Relaxed structures: amorphous SiO2/HfO2 with an oxide layer of 75% Ta and 25% Nd

Each slab has the added oxide between SiO2 below and HfO2 above. Learned potentials melted, quenched and relaxed it. DFT then relaxed only its middle, for up to 12 steps.

A slab (Hf24Nd2O114Si24Ta6), relaxed in r2SCAN:
170
Lattice="10.5 0 0 0 10.5 0 0 0 30" pbc="T T F"
O 2.688 8.373 5.369
O 5.634 8.903 5.409
O 8.114 7.74 5.466
O 8.917 5.226 5.701
O 0.233 7.231 5.69
O 9.83 2.774 5.913
O 2.514 5.866 6.039
O 7.098 3.295 6.117
Si 9.237 6.753 6.129
Si 4.132 8.754 6.071
O 1.936 1.716 6.189
Si 1.753 7.309 6.216
Si 7.04 8.724 6.213
O 4.581 2.198 6.378
Si 8.638 3.799 6.414
O 4.945 4.82 6.359
O 7.721 10.191 6.432
Si 0.407 1.832 6.741
O 3.812 10.216 6.679
O 10.269 0.332 6.785
Si 5.612 3.394 6.783
Si 3.354 1.25 6.89
Si 3.883 5.871 6.934
O 4.424 7.41 6.959
Si 8.854 0.055 7.545
O 6.888 8.104 7.734
O 9.16 6.843 7.752
O 1.863 7.658 7.836
O 8.757 3.938 8.041
O 0.353 2.418 8.279
O 8.46 1.379 8.395
O 5.71 3.415 8.387
O 3.043 1.366 8.459
O 3.432 5.638 8.489
Si 8.254 7.881 8.606
O 9.001 9.326 8.589
Si 9.342 2.672 8.872
Si 2.546 6.866 9.114
O 1.229 6.276 9.866
Si 5.466 3.515 9.987
Si 3.092 1.579 10.052
O 7.895 7.491 10.094
O 3.409 7.664 10.211
O 3.982 2.926 10.325
O 9.449 2.894 10.439
O 5.631 5.068 10.467
O 1.569 1.61 10.671
O 3.805 0.349 10.832
O 6.601 2.732 10.908
Si 0.754 6.152 11.398
Si 8.323 7.388 11.641
O 0.572 4.599 11.749
O 9.816 6.799 11.659
Si 3.377 7.45 11.832
Si 9.94 3.479 11.858
Si 5.83 5.6 11.999
Si 0.982 1.118 12.122
O 10.329 10.474 12.149
O 7.158 6.483 12.274
O 1.96 6.783 12.276
Si 7.086 3.126 12.43
O 4.545 6.482 12.368
Si 3.652 10.47 12.422
O 8.549 3.956 12.544
O 8.387 8.777 12.468
O 3.492 8.866 12.525
O 0.179 2.373 12.777
O 6.011 4.266 12.922
O 2.275 0.677 12.959
O 4.901 0.414 13.264
Si 9.636 9.489 13.254
O 7.397 1.959 13.467
O 0.266 8.491 13.761
O 8.901 10.156 14.597
O 0.822 5.866 14.747
Nd 6.359 0.449 14.825
O 2.649 9.467 15.087
Hf 1.416 7.794 15.2
O 3.27 3.283 15.341
O 3.277 6.596 15.289
Nd 8.465 3.149 15.5
Ta 1.623 4.328 15.459
O 6.087 2.751 15.554
O 0.253 3.176 15.639
O 4.646 0.886 16.447
O 0.023 8.679 16.43
Ta 4.668 3.065 16.632
O 4.882 8.515 16.603
Ta 9.004 9.72 16.575
O 8.045 1.034 16.735
O 7.656 8.545 16.74
Ta 3.378 9.994 16.683
O 7.765 4.747 16.755
O 4.82 4.936 16.89
Ta 4.124 6.817 16.896
O 1.947 4.916 17.139
O 2.074 0.825 17.203
O 2.438 8.059 17.185
O 6.005 2.822 18.347
O 5.996 6.645 18.462
O 3.443 2.85 18.555
Hf 7.38 4.812 18.618
O 8.897 9.951 18.57
O 8.58 3.007 18.731
O 0.941 2.892 18.828
O 3.433 6.438 18.783
O 8.559 6.514 18.773
O 3.522 9.89 18.766
O 6.303 10.013 18.769
Hf 7.36 1.28 18.858
O 0.9 6.472 18.934
Hf 7.289 8.194 18.893
O 1.045 9.979 19.012
Ta 1.97 1.252 19.091
Hf 1.963 4.714 19.134
Hf 1.996 8.174 19.238
Hf 4.74 2.978 20.164
O 5.843 4.689 20.186
Hf 9.869 2.991 20.276
Hf 4.811 6.444 20.271
Hf 9.874 6.445 20.292
Hf 9.966 9.948 20.327
Hf 4.86 9.981 20.266
O 5.847 1.308 20.424
O 0.557 1.243 20.543
O 5.864 8.19 20.46
O 3.254 1.239 20.617
O 8.514 1.163 20.619
O 0.524 4.672 20.561
O 8.492 8.3 20.647
O 3.325 4.66 20.68
O 8.526 4.721 20.678
O 0.509 8.201 20.657
O 3.337 8.176 20.742
O 4.413 2.968 22.366
O 9.664 2.961 22.369
O 4.419 6.461 22.366
O 9.668 6.463 22.366
O 4.418 9.959 22.369
O 9.667 9.96 22.368
O 1.888 2.962 22.564
O 7.138 2.962 22.563
O 1.894 6.464 22.558
O 7.143 6.463 22.565
O 1.891 9.962 22.564
O 7.141 9.961 22.56
Hf 3.004 1.212 22.853
Hf 8.255 1.212 22.852
Hf 3.007 4.713 22.85
Hf 8.255 4.712 22.852
Hf 3.01 8.213 22.852
Hf 8.259 8.212 22.853
Hf 5.667 2.962 23.95
Hf 0.425 6.462 23.948
Hf 0.418 2.961 23.952
Hf 5.672 6.462 23.952
Hf 0.422 9.96 23.952
Hf 5.675 9.96 23.95
O 4.378 1.218 24.321
O 9.627 1.213 24.325
O 4.375 4.715 24.327
O 9.628 4.715 24.323
O 4.383 8.211 24.326
O 9.634 8.213 24.326
O 1.568 1.211 24.379
O 6.818 1.21 24.375
O 1.568 4.712 24.373
O 6.817 4.711 24.377
O 1.575 8.21 24.375
O 6.824 8.213 24.378

A slab (Hf24Nd2O114Si24Ta6), relaxed in r2SCAN:
170
Lattice="10.5 0 0 0 10.5 0 0 0 30" pbc="T T F"
O 8.064 9.692 5.304
O 6.904 7.275 5.545
O 8.141 2.042 5.745
O 1.685 6.778 5.815
O 9.667 7.594 5.82
O 1.143 9.414 5.809
O 4.306 6.373 5.942
Si 8.178 8.204 6.009
O 1.596 1.596 6.123
O 2.412 4.269 6.183
Si 8.206 0.493 6.299
Si 0.683 7.931 6.343
O 10.346 3.455 6.498
Si 2.838 5.842 6.469
Si 5.647 7.048 6.598
Si 0.858 0.258 6.691
O 9.749 0.4 6.813
Si 1.409 3.101 6.756
Si 8.802 3.103 6.822
O 8.108 4.556 6.997
O 5.395 8.51 7.327
O 6.993 0.261 7.394
O 7.948 8.412 7.63
O 6.148 6.028 7.746
O 0.767 7.976 7.973
O 2.857 6.079 8.063
Si 6.639 9.309 8.062
O 8.52 2.298 8.218
O 1.36 10.481 8.214
O 1.627 2.932 8.343
Si 7.375 5.182 8.314
Si 0.899 9.18 9.064
O 4.004 1.309 9.246
O 6.852 3.969 9.248
O 8.32 6.085 9.248
Si 2.884 2.563 9.437
O 6.079 9.794 9.471
Si 8.15 2.996 9.632
O 3.533 4.064 9.635
Si 2.756 5.515 9.591
O 10.089 9.761 9.891
Si 4.819 0.126 10.113
O 9.546 3.689 10.108
O 1.216 5.287 10.093
O 1.673 8.464 10.235
O 3.443 6.651 10.572
O 3.923 9.398 10.647
O 7.67 2.048 10.783
Si 8.274 6.512 10.81
O 8.434 8.078 10.828
O 2.26 2.127 10.859
Si 0.022 4.634 10.997
Si 3.001 8.148 11.051
Si 9.301 9.342 11.255
O 5.525 0.766 11.406
O 6.804 6.272 11.47
O 9.516 5.785 11.568
Si 7.079 1.003 11.832
O 8.176 10.336 11.834
O 0.729 3.81 12.216
O 10.297 8.942 12.482
O 6.061 4.147 12.65
O 2.584 8.342 12.628
O 0.802 0.754 12.675
Ta 1.828 2.325 12.703
Si 6.089 5.751 12.809
O 4.537 6.194 13.172
O 6.887 1.57 13.315
O 3.639 2.546 13.438
Ta 1.327 9.516 13.469
Ta 5.793 2.924 14.095
O 6.916 6.392 14.109
O 2.67 0.26 14.181
Si 3.944 5.64 14.613
O 1.366 2.665 14.652
O 2.388 5.297 14.674
O 4.829 4.389 15.049
O 7.192 3.582 15.085
O 10.439 4.764 15.079
O 0.94 9.023 15.223
Ta 3.161 1.611 15.452
O 5.031 1.582 15.48
Si 1.486 4.154 15.505
O 6.192 9.012 15.538
Ta 6.254 7.198 15.692
O 4.396 6.761 15.78
O 2.823 3.287 16.329
O 7.712 1.268 16.408
Si 10.156 5.386 16.552
O 9.876 6.957 16.771
O 2.794 0.429 16.945
Hf 7.413 3.153 16.992
Hf 6.571 10.408 16.991
O 1.109 4.757 17.093
Hf 1.137 9.627 17.142
O 7.24 6.925 17.197
O 10.45 0.547 17.31
O 8.97 4.479 17.305
O 5.888 3.712 18.038
O 7.987 9.535 18.101
O 5.537 0.988 18.258
Nd 3.599 4.407 18.294
Hf 8.877 7.612 18.461
O 8.248 2.365 18.782
O 2.399 6.489 18.777
O 10.428 8.996 18.8
O 2.494 9.176 18.803
O 5.051 9.049 18.885
O 4.976 6.226 18.984
Hf 3.77 0.388 19.137
Hf 9.345 0.638 19.077
O 10.032 5.967 19.194
O 3.347 2.327 19.267
O 0.22 2.367 19.252
Hf 9.421 4.02 19.369
Ta 3.752 7.625 19.488
O 7.522 7.551 20.024
Nd 6.268 2.394 20.152
O 7.721 4.493 20.249
O 7.685 0.333 20.332
O 2.36 4.381 20.34
Hf 6.276 5.823 20.54
Hf 1.145 6.014 20.509
Hf 6.455 9.336 20.495
O 2.326 0.501 20.623
Hf 1.673 2.503 20.581
Hf 1.109 9.29 20.579
O 10.267 0.342 20.873
O 5.019 0.384 20.868
O 5.11 4.255 20.99
O 5.086 7.632 21.043
O 2.506 7.678 20.964
O 10.482 4.184 21.06
O 10.42 7.674 21.064
O 1.042 2.373 22.64
O 6.297 2.37 22.648
O 1.046 5.869 22.639
O 6.297 5.863 22.644
O 1.042 9.367 22.639
O 6.291 9.373 22.646
O 3.767 2.369 22.833
O 9.018 2.374 22.844
O 3.77 5.87 22.841
O 9.018 5.873 22.836
O 3.766 9.372 22.841
O 9.012 9.37 22.831
Hf 4.882 0.622 23.131
Hf 10.128 0.62 23.119
Hf 4.884 4.119 23.127
Hf 10.133 4.124 23.125
Hf 4.88 7.621 23.127
Hf 10.132 7.623 23.121
Hf 2.294 2.369 24.223
Hf 7.546 2.371 24.234
Hf 2.294 5.869 24.227
Hf 7.547 5.87 24.229
Hf 2.291 9.369 24.226
Hf 7.545 9.369 24.228
O 0.995 0.62 24.592
O 6.248 0.624 24.607
O 8.69 0.615 24.647
O 0.996 4.125 24.602
O 3.438 4.115 24.646
O 6.249 4.12 24.605
O 0.999 7.622 24.596
O 6.251 7.619 24.598
O 8.693 7.622 24.649
O 3.436 0.624 24.652
O 8.692 4.125 24.652
O 3.44 7.619 24.652

A slab (Hf24Nd2O114Si24Ta6), relaxed in r2SCAN:
170
Lattice="10.5 0 0 0 10.5 0 0 0 30" pbc="T T F"
O 3.106 8.949 5.481
O 0.48 10.253 5.51
O 5.95 8.423 5.632
O 4.925 0.256 5.961
O 8.492 9.428 6.068
O 8.967 1.576 6.21
Si 4.584 9.181 6.159
Si 1.683 9.349 6.204
O 7.892 6.78 6.307
Si 9.61 0.079 6.388
Si 7.364 8.308 6.476
O 0.907 7.991 6.597
O 6.48 2.259 6.724
O 8.209 4.13 6.9
O 10.202 5.732 7.019
Si 8.014 2.541 7.132
Si 5.309 1.259 7.165
Si 8.597 5.654 7.251
O 3.987 2.076 7.534
O 2.145 10.183 7.516
Si 0.682 6.831 7.675
O 4.511 8.769 7.753
O 10.131 0.107 7.945
O 2.105 6.207 8.047
O 7.072 8.589 8.059
O 5.833 0.377 8.428
Si 1.116 0.447 8.509
O 1.533 2.036 8.494
O 8.243 2.182 8.704
Si 3.064 2.583 8.732
Si 5.747 9.278 8.698
O 3.358 4.165 8.8
O 8.265 6.064 8.8
O 0.012 7.313 9.08
Si 2.675 5.5 9.367
Si 9.148 6.922 9.866
O 1.037 10.4 10.006
O 3.442 1.878 10.133
O 3.756 6.49 10.066
O 5.53 8.576 10.111
Si 7.837 1.808 10.254
O 7.818 0.19 10.402
O 1.62 4.976 10.466
O 8.387 8.175 10.511
O 6.425 2.489 10.634
O 3.126 9.005 10.625
Si 4.238 7.848 10.79
O 9.581 6.021 11.132
Si 1.873 9.787 11.225
Si 7.998 9.452 11.421
O 8.67 2.295 11.581
Si 3.261 1.838 11.734
Si 1.512 4.241 11.9
O 0.325 3.178 11.957
O 0.994 8.655 11.981
O 2.327 0.567 12.138
Si 5.869 2.783 12.142
O 4.734 1.61 12.326
O 2.779 3.312 12.261
O 5.442 4.312 12.265
O 4.593 7.617 12.345
O 6.704 9.206 12.343
O 9.184 9.717 12.5
Si 9.946 5.872 12.683
Si 9.439 3.065 12.776
O 1.01 5.429 12.913
Si 10.346 8.792 13.113
O 8.968 4.637 13.165
O 6.806 2.573 13.526
O 9.724 7.274 13.511
Ta 5.346 8.899 13.653
O 9.706 2.43 14.25
O 3.536 9.227 14.235
Nd 5.804 4.872 14.364
O 0.499 9.449 14.389
O 5.975 0.01 14.498
O 4.512 2.795 14.697
O 6.051 7.69 14.845
Ta 6.23 1.717 15.266
O 1.866 7.262 15.308
Ta 2.107 9.295 15.525
O 2.24 0.76 15.592
O 2.596 4.126 15.784
Si 9.362 2.514 15.858
O 4.461 6.135 15.924
O 8.035 1.528 15.978
Ta 3.294 2.213 16.082
O 6.326 3.522 16.237
Ta 2.477 5.886 16.402
O 7.282 5.957 16.383
O 8.945 3.987 16.457
O 4.865 1.234 16.55
Nd 9.486 7.123 16.659
Ta 5.902 7.127 16.81
O 0.132 2.334 16.89
O 0.496 9.034 16.852
O 7.402 8.481 17.043
O 3.261 8.935 17.005
O 0.686 5.592 17.12
Hf 7.272 4.198 17.849
O 3.095 2.621 17.931
Hf 10.466 3.923 18.219
O 3.184 6.149 18.165
O 5.743 5.615 18.38
O 5.381 8.07 18.443
O 8.931 5.487 18.496
O 8.954 0.128 18.662
O 2.062 0.232 18.696
Hf 0.321 9.588 18.71
Hf 7.245 9.458 18.805
O 5.478 10.493 18.818
O 8.546 2.997 18.947
O 9.425 8.07 18.88
O 5.806 3.081 18.994
Hf 3.941 4.161 18.964
Hf 3.612 9.288 18.983
O 1.855 4.468 19.255
O 1.647 8.209 19.329
O 0.329 2.597 19.817
Hf 9.116 1.491 20.13
Hf 2.065 1.635 20.133
Hf 2.125 6.423 20.079
Hf 5.391 1.487 20.162
Hf 8.877 6.624 20.18
Hf 5.564 6.811 20.167
O 7.227 8.081 20.257
O 3.728 2.745 20.446
O 3.846 7.883 20.411
O 0.264 0.215 20.636
O 3.725 0.222 20.635
O 7.256 0.57 20.599
O 3.957 5.398 20.628
O 7.219 5.521 20.676
O 0.207 5.873 20.652
O 2.018 1.458 22.287
O 5.519 1.458 22.291
O 9.019 1.459 22.29
O 2.02 6.71 22.296
O 5.519 6.706 22.294
O 9.023 6.71 22.293
O 2.022 4.182 22.486
O 5.521 4.179 22.487
O 9.022 4.183 22.491
O 2.022 9.431 22.489
O 5.522 9.429 22.485
O 9.021 9.431 22.487
Hf 0.27 0.045 22.772
Hf 3.773 0.043 22.771
Hf 7.273 0.045 22.774
Hf 0.272 5.297 22.778
Hf 3.772 5.296 22.776
Hf 7.272 5.295 22.775
Hf 2.022 2.707 23.873
Hf 5.521 2.707 23.877
Hf 9.021 2.707 23.876
Hf 2.02 7.96 23.881
Hf 5.521 7.958 23.877
Hf 9.021 7.959 23.878
O 0.271 1.412 24.244
O 3.771 1.412 24.241
O 7.272 1.411 24.248
O 3.773 6.662 24.249
O 7.272 6.663 24.247
O 0.274 3.853 24.3
O 3.771 3.853 24.301
O 7.27 3.853 24.302
O 0.27 6.664 24.252
O 0.271 9.106 24.3
O 3.772 9.104 24.301
O 7.269 9.104 24.302

A slab (Hf24Nd2O114Si24Ta6), relaxed in r2SCAN:
170
Lattice="10.5 0 0 0 10.5 0 0 0 30" pbc="T T F"
O 5.563 3.87 5.302
O 8.309 4.967 5.316
O 2.836 3.386 5.537
O 0.028 6.51 5.576
O 0.514 9.245 5.692
O 0.252 3.848 5.8
O 1.137 1.319 5.994
Si 7.028 4.199 6.004
Si 9.777 5.136 6.038
O 6.629 0.207 6.197
O 9.182 0.542 6.216
O 7.637 2.713 6.213
Si 4.324 3.213 6.178
O 4.456 1.588 6.307
Si 1.472 2.885 6.273
Si 0.607 7.782 6.406
O 4.326 9.26 6.356
Si 0.201 0.11 6.527
Si 5.103 0.162 6.749
Si 7.81 1.194 6.712
O 2.194 7.564 6.724
O 6.644 5.121 7.299
Si 3.623 8.075 7.295
O 4.559 6.758 7.508
O 4.365 4.037 7.601
O 9.522 5.233 7.625
O 10.154 7.907 7.729
O 1.792 2.909 7.864
Si 5.218 5.362 8.067
O 0.399 10.289 8.149
O 7.838 1.337 8.314
O 5.194 0.178 8.356
O 3.38 8.829 8.72
Si 10.381 8.952 8.961
Si 9.395 4.744 9.157
O 8.152 3.742 9.431
Si 4.48 9.766 9.442
Si 1.527 3.048 9.459
O 0.156 3.859 9.6
O 5.569 5.599 9.622
Si 7.668 2.206 9.668
O 9.031 9.425 9.731
O 2.699 3.972 10.122
O 9.377 6.072 10.097
O 0.651 8.126 10.134
O 5.666 8.915 10.115
O 6.203 2.336 10.346
O 1.339 1.694 10.364
O 3.737 0.226 10.464
O 8.55 1.355 10.734
Si 0.017 6.859 10.962
Si 8.831 10.299 11.085
Si 5.367 5.833 11.223
O 1.228 5.862 11.23
Si 2.577 5.031 11.352
O 3.776 6.092 11.41
Si 6.114 8.81 11.665
Si 1.013 1.08 11.848
Si 5.873 2.775 11.905
O 5.67 4.406 11.931
O 6.114 7.164 11.872
O 7.59 9.536 11.863
O 10.291 10.482 11.854
Si 3.942 0.434 12.049
O 4.539 1.912 12.323
O 9.888 7.233 12.413
O 2.366 0.454 12.544
O 4.964 9.694 12.489
O 2.511 4.18 12.732
O 0.511 2.349 12.794
O 7.027 2.373 12.918
Si 1.286 3.599 13.575
O 8.039 5.193 13.733
O 0.09 4.646 13.834
Ta 9.365 6.334 14.044
Nd 8.65 3.001 14.195
O 1.839 2.996 14.971
O 8.371 7.592 15.009
O 1.85 7.646 15.438
O 10.052 1.443 15.483
O 4.406 10.356 15.458
O 1.804 10.393 15.573
O 10 5.993 16.001
O 4.407 7.622 16.021
Ta 1.348 1.558 16.122
Ta 3.175 9.056 16.142
O 8.079 2.912 16.403
O 7.282 0.199 16.629
O 6.694 5.616 16.711
Hf 8.196 6.939 16.939
Ta 0.853 7.07 16.932
Hf 5.443 0.55 17.044
O 3.718 4.953 16.971
Hf 8.867 1.264 17.201
O 2.779 2.101 17.406
Hf 5.059 6.468 17.417
O 5.364 2.516 17.52
O 9.889 8.139 17.591
O 1.914 8.589 17.75
O 4.011 9.723 17.798
O 0.434 1.498 17.861
O 6.749 7.992 17.864
Ta 3.833 3.563 18.173
O 1.386 6.022 18.344
Nd 7.258 3.866 18.358
O 8.575 5.755 18.669
O 8.635 2.254 18.908
O 8.913 10.302 18.946
O 5.195 4.789 19.043
O 5.938 0.089 19.056
O 2.279 3.887 19.341
O 4.361 7.25 19.269
Hf 3.234 8.982 19.546
Hf 7.34 9.023 19.538
Hf 0.149 9.158 19.467
Hf 1.609 1.924 19.561
O 1.812 10.447 19.569
O 3.977 2.049 19.927
O 9.135 8.014 20.132
O 1.652 7.836 20.255
Hf 1.737 5.778 20.37
O 6.778 7.436 20.629
Ta 5.406 1.055 20.687
Hf 8.881 1.225 20.664
O 6.834 2.221 20.712
O 0.091 2.259 20.653
Hf 5.337 6.026 20.715
Hf 8.644 6.182 20.652
O 10.455 5.26 21.036
O 4.048 9.978 21.046
O 7.05 4.943 21.074
O 10.218 10.165 21.125
O 3.513 5.272 21.184
O 7.102 10.222 21.171
O 1.775 0.96 22.777
O 5.28 0.957 22.776
O 8.778 0.961 22.777
O 1.784 6.21 22.79
O 5.283 6.209 22.79
O 8.786 6.215 22.797
O 1.779 3.683 22.982
O 5.282 3.682 22.979
O 8.781 3.687 22.985
O 1.783 8.93 22.974
O 5.282 8.928 22.975
O 8.783 8.933 22.983
Hf 0.032 4.801 23.278
Hf 3.531 4.798 23.271
Hf 7.031 4.801 23.276
Hf 0.033 10.048 23.259
Hf 3.532 10.047 23.257
Hf 7.031 10.046 23.261
Hf 1.778 2.208 24.365
Hf 5.28 2.208 24.364
Hf 8.778 2.208 24.366
Hf 1.785 7.464 24.372
Hf 5.282 7.462 24.373
Hf 8.784 7.465 24.379
O 0.027 0.913 24.734
O 3.53 0.915 24.728
O 7.028 0.914 24.733
O 3.535 6.167 24.745
O 0.029 3.355 24.799
O 3.529 3.356 24.794
O 7.028 3.355 24.798
O 0.04 6.168 24.754
O 7.032 6.167 24.751
O 0.036 8.611 24.793
O 3.533 8.612 24.793
O 7.031 8.61 24.794

A slab (Hf24Nd2O114Si24Ta6), relaxed in r2SCAN:
170
Lattice="10.5 0 0 0 10.5 0 0 0 30" pbc="T T F"
O 8.124 0.929 5.392
O 7.974 6.078 5.536
O 9.106 3.44 5.593
O 7.489 8.835 5.609
O 5.513 0.102 5.705
O 0.269 1.223 5.664
Si 9.298 1.867 6.03
Si 7.098 10.354 6.054
O 2.879 0.58 6.204
O 4.642 2.486 6.297
Si 8.251 4.642 6.315
O 5.643 7.14 6.329
Si 7.268 7.373 6.29
O 6.774 4.021 6.514
O 1.047 9.253 6.469
Si 1.318 0.357 6.585
Si 4.408 0.924 6.589
O 4.247 4.987 6.551
O 2.831 7.26 6.648
Si 5.257 3.793 6.983
Si 4.265 6.544 6.971
Si 1.547 7.996 7.375
O 7.22 0.104 7.666
O 9.171 1.807 7.65
O 9.016 5.047 7.704
O 0.276 7.023 7.658
O 8.074 7.434 7.723
O 1.049 0.831 8.121
O 4.71 0.629 8.179
Si 9.333 6.546 8.278
O 5.75 8.758 8.482
O 5.366 3.629 8.596
O 4.401 6.579 8.594
Si 6.03 10.327 8.719
Si 10.263 1.562 8.803
O 2.059 8.61 8.783
O 2.837 3.448 9.156
O 0.195 3.043 9.28
Si 5.282 7.596 9.494
Si 4.341 3.452 9.805
O 9.185 6.551 9.903
O 9.496 0.743 9.977
Si 1.531 3.285 10.124
O 6.381 0.21 10.238
O 6.599 7.059 10.243
Si 2.645 8.522 10.303
O 4.215 8.197 10.525
O 4.657 2.089 10.585
Si 8.091 7.345 10.828
O 8.616 8.876 10.761
O 4.501 4.602 10.936
O 1.399 4.652 10.945
O 1.632 1.923 11.021
O 1.834 7.299 10.952
O 2.576 9.956 11.058
Si 9.254 10.267 11.244
Si 5.876 1.335 11.316
O 7.158 2.34 11.65
Si 1.625 0.505 11.8
Si 1.715 5.96 11.825
O 0.227 10.165 11.912
O 7.933 6.952 12.405
O 8.343 0.265 12.518
Si 4.414 4.77 12.55
O 5.359 0.77 12.715
O 3.056 5.665 12.745
Si 8.058 1.85 12.939
O 0.542 6.248 12.882
O 5.737 5.542 13.043
O 9.52 2.478 13.208
O 1.907 0.974 13.343
O 4.389 3.364 13.375
Si 6.638 6.821 13.412
O 5.685 8.149 13.356
O 1.158 3.861 13.857
Ta 0.661 2.087 14.267
O 7.122 2.07 14.26
Ta 5.213 1.96 14.422
Ta 0.969 5.598 14.656
O 7.21 6.702 14.928
Ta 5.172 9.125 14.938
O 4.34 0.3 14.994
O 10.069 0.701 15.156
O 0.215 7.399 15.222
O 3.537 8.006 15.203
Nd 9.036 9.185 15.158
O 6.885 9.696 15.285
O 2.58 5.615 15.632
O 1.239 2.346 16.027
O 5.089 2.664 16.098
O 10.342 5.037 16.053
Ta 3.574 6.889 16.705
O 5.36 8.145 16.738
O 5.081 5.611 16.855
Hf 6.824 6.608 16.918
O 8.653 7.615 17.017
Hf 10.447 6.79 17.148
Hf 0.043 1.095 17.166
O 1.808 7.507 17.337
O 9.142 10.19 17.39
O 1.298 10.373 17.789
Nd 5.101 3.521 18.246
O 7.325 2.513 18.442
O 7.33 5.124 18.45
O 10.282 2.756 18.457
O 3.093 5.114 18.469
O 3.758 7.591 18.649
O 10.412 5.374 18.74
O 6.844 7.631 18.735
O 3.716 10.15 18.708
O 6.793 10.217 18.696
Hf 1.57 3.937 18.943
O 10.446 8.143 18.925
Hf 1.96 8.941 18.991
Hf 8.509 9.014 18.966
O 2.739 2.406 19.144
Ta 8.66 3.571 19.198
Hf 5.278 8.947 19.159
O 5.24 2.067 20.055
Hf 7.013 1.075 20.235
Hf 3.542 0.923 20.27
Hf 3.565 6.223 20.272
Hf 6.921 6.242 20.306
Hf 10.408 6.581 20.411
O 1.824 7.327 20.416
O 5.231 4.914 20.52
O 8.604 7.457 20.481
O 8.531 2.427 20.612
O 5.218 7.453 20.628
O 8.532 10.128 20.601
O 1.695 4.729 20.712
O 8.688 4.945 20.683
O 1.959 10.093 20.659
O 5.255 10.15 20.786
O 3.47 0.787 22.376
O 6.971 0.787 22.378
O 10.471 0.78 22.38
O 3.471 6.038 22.381
O 6.97 6.039 22.384
O 10.474 6.03 22.384
O 3.472 3.512 22.577
O 6.975 3.513 22.572
O 10.473 3.504 22.574
O 3.472 8.76 22.579
O 6.97 8.761 22.577
O 10.471 8.754 22.565
Hf 1.721 4.625 22.866
Hf 5.223 4.629 22.862
Hf 8.725 4.627 22.865
Hf 1.72 9.874 22.858
Hf 5.221 9.877 22.864
Hf 8.722 9.876 22.859
Hf 3.47 2.039 23.962
Hf 6.972 2.043 23.961
Hf 10.471 2.036 23.965
Hf 3.471 7.289 23.968
Hf 6.971 7.292 23.968
Hf 10.471 7.291 23.963
O 1.72 0.744 24.33
O 5.218 0.749 24.333
O 8.72 0.746 24.332
O 1.724 5.997 24.338
O 5.219 5.998 24.336
O 8.722 5.998 24.337
O 1.719 3.186 24.394
O 5.224 3.189 24.387
O 8.722 3.188 24.391
O 1.716 8.439 24.389
O 5.222 8.44 24.396
O 8.725 8.441 24.388
